Relaxed crystal structures

Fe3PbSi2 (P6/mmm), relaxed in r2SCAN:
{"group": "P6/mmm", "cell": {"a": 5.269, "c": 3.763}, "sites": [["Fe", "3f", 0.5, 0, 0], ["Pb", "1a", 0, 0, 0], ["Si", "2d", "1/3", "2/3", 0.5]]}

Fe3SnSi2 (P6/mmm), relaxed in r2SCAN:
{"group": "P6/mmm", "cell": {"a": 5.141, "c": 3.807}, "sites": [["Fe", "3f", 0.5, 0, 0], ["Sn", "1a", 0, 0, 0], ["Si", "2d", "1/3", "2/3", 0.5]]}

Fe3PbGe2 (Cmmm), relaxed in r2SCAN:
{"group": "Cmmm", "cell": {"a": 5.219, "b": 9.671, "c": 3.878}, "sites": [["Fe", "2a", 0, 0, 0], ["Fe", "4e", 0.25, 0.25, 0], ["Pb", "2b", 0.5, 0, 0], ["Ge", "4j", 0, 0.1576, 0.5]]}

Fe9Pb2Ge7 (P6/mmm), relaxed in r2SCAN:
{"group": "P6/mmm", "cell": {"a": 9.013, "c": 4.016}, "sites": [["Fe", "3f", 0.5, 0, 0], ["Fe", "6l", 0.1606, 0.3212, 0], ["Pb", "2c", "1/3", "2/3", 0], ["Ge", "1a", 0, 0, 0], ["Ge", "6k", 0.3327, 0, 0.5]]}
